Relaxed crystal structures

Zn3Al2Te6 (C2), relaxed in r2SCAN+rVV10:
{"group": "C2", "cell": {"a": 6.056, "b": 17.873, "c": 6.015, "beta": 90.11}, "sites": [["Al", "2b", 0, 0.5, 0.5], ["Al", "2a", 0, 0.6656, 0], ["Zn", "2b", 0, 0.1648, 0.5], ["Zn", "2a", 0, 0.3438, 0], ["Zn", "2b", 0, 0.841, 0.5], ["Te", "4c", 0.2384, 0.0794, 0.2351], ["Te", "4c", 0.7516, 0.2531, 0.2474], ["Te", "4c", 0.2653, 0.4261, 0.2386]]}

Zn5In2Te8 (I-4m2), relaxed in r2SCAN+rVV10:
{"group": "I-4m2", "cell": {"a": 8.651, "c": 12.271}, "sites": [["Zn", "2a", 0, 0, 0], ["Zn", "8h", 0.2364, 0.7364, 0.25], ["In", "4f", 0, 0.5, 0.0122], ["Te", "8i", 0.2212, 0, 0.6216], ["Te", "8i", 0.243, 0, 0.1309]]}

Zn5In2Te8 (C2), relaxed in r2SCAN+rVV10:
{"group": "I2", "cell": {"a": 6.115, "b": 24.534, "c": 6.12, "beta": 90.22}, "sites": [["In", "2a", 0, 0.5, 0], ["In", "2b", 0.5, 0.128, 0], ["Zn", "2b", 0.5, 0.628, 0], ["Zn", "2a", 0, 0.2588, 0], ["Zn", "2a", 0, 0.7602, 0], ["Zn", "2b", 0.5, 0.3835, 0], ["Zn", "2b", 0.5, 0.8824, 0], ["Te", "4c", 0.2131, 0.0629, 0.2352], ["Te", "4c", 0.76, 0.1966, 0.2622], ["Te", "4c", 0.2498, 0.3195, 0.2475], ["Te", "4c", 0.7243, 0.4434, 0.2777]]}
